Relaxed crystal structures

Zr2O(PO4)2 (Cmce), relaxed in r2SCAN:
{"group": "Cmce", "cell": {"a": 6.666, "b": 8.704, "c": 11.925}, "sites": [["Zr", "8f", 0, 0.2057, 0.0627], ["P", "8f", 0, 0.1068, 0.3533], ["O", "4a", 0, 0, 0], ["O", "8f", 0, 0.0632, 0.6228], ["O", "8f", 0, 0.1383, 0.229], ["O", "16g", 0.1754, 0.1904, 0.415]]}

Li2ZrO3 (C2/c), relaxed in r2SCAN:
{"group": "C2/c", "cell": {"a": 5.371, "b": 9.034, "c": 5.397, "beta": 112.03}, "sites": [["Li", "4e", 0, 0.2413, 0.25], ["Li", "4e", 0, 0.925, 0.25], ["Zr", "4e", 0, 0.5913, 0.25], ["O", "4c", 0.25, 0.25, 0], ["O", "8f", 0.2309, 0.4243, 0.5127]]}

Li2ZrO3 (C2/c), relaxed in PBE0:
{"group": "C2/c", "cell": {"a": 5.397, "b": 8.994, "c": 5.407, "beta": 112.66}, "sites": [["Li", "4e", 0, 0.2402, 0.25], ["Li", "4e", 0, 0.9252, 0.25], ["Zr", "4e", 0, 0.591, 0.25], ["O", "4c", 0.25, 0.25, 0], ["O", "8f", 0.229, 0.4247, 0.5155]]}

LiYO2 (P21/c), relaxed in r2SCAN:
{"group": "P2_1/c", "cell": {"a": 6.2, "b": 6.099, "c": 6.31, "beta": 119.65}, "sites": [["Li", "4e", 0.203, 0.1596, 0.4259], ["Y", "4e", 0.2693, 0.6321, 0.5254], ["O", "4e", 0.0487, 0.6063, 0.7371], ["O", "4e", 0.4839, 0.1772, 0.1458]]}

ZrO2 (P21/c), relaxed in r2SCAN:
{"group": "P2_1/c", "cell": {"a": 5.154, "b": 5.225, "c": 5.332, "beta": 99.41}, "sites": [["Zr", "4e", 0.2239, 0.0422, 0.2903], ["O", "4e", 0.0503, 0.7427, 0.5222], ["O", "4e", 0.4313, 0.1674, 0.6551]]}
